Crystal record: La3Pt3InSn2 (Amm2)

The starting structure is a guess, made by putting other elements into another crystal's structure, and relaxing or resizing it with learned potentials.

Our DFT code relaxed the cell in r2SCAN, with our DFT code's soft PAW datasets, plane waves to 500 eV, Gaussian smearing of 0.1 eV. A copy was also relaxed with the hybrid HSE06 (our DFT code), PBEsol (our DFT code) and the machine-learned potential MACE-MPA-0.

Computing times, on virtual CPUs of a shared AMD EPYC server
Method | k-points | One run
r2SCAN (our DFT code) | 8×5×5 | 2 min on 1 CPU
PBEsol (our DFT code) | 8×5×5 | 88 s on 1 CPU
r2SCAN+SOC (our DFT code) | 8×5×5 | 2.9 min on 2 CPUs
HSE06 (our DFT code) | 8×5×5 | 1.8 min on 8 CPUs
HSE12s (our DFT code) | 8×5×5 | 2.1 min on 8 CPUs
MACE-MPA-0 | n/a | under 1 s on 1 CPU
One run is the wall time to compute the 9-atom cell from scratch, at fixed geometry with those k-points, plus any analysis of its bands, orbitals and charges, which differs between methods.

HSE06 tends to make a metal's bands too wide and its moments too large, so a GGA is often nearer to measurement. The density of states is a broadened average over interpolated bands, and can be 20% or more from the value at the Fermi level itself.

Property | r2SCAN | HSE06 | PBEsol | MACE-MPA-0
Formation energy (eV/atom) | −1.159 | −1.216 | −1.069 | −1.063
Volume per atom (Å³) | 23.88 | 23.70 | 23.10 | 24.28
Bulk modulus (GPa) | 99 | n/a | 104 | 85
Density of states within 0.4 eV of E_F (states/eV per atom) | 0.38 | 0.31 | 0.42 | n/a
Shear modulus (GPa) | 46 | n/a | 48 | 36
Debye temperature from elasticity (K) | 242 | n/a | 247 | 216

It has no band gap in r2SCAN. It has none in HSE06 or HSE12s either. WC in the program GPAW has no result, as it didn't converge within the allowed steps.

At 0 K, PBEsol finds no imaginary vibration at the zone centre.

The crystal is orthorhombic (Amm2). Its primitive cell in POSCAR format:
La3Pt3InSn2
1.0
4.2089 0 0
0 6.6432 3.8434
0 -6.6432 3.8434
In Sn La Pt
1 2 3 3
Direct
0.5 0.3379 0.3379
0.5 0.8294 0.5831
0.5 0.5831 0.8294
0 0.0018 0.0018
0 0.5835 0.1687
0 0.1687 0.5835
0 0.5896 0.5896
0.5 0.252 0.9187
0.5 0.9187 0.252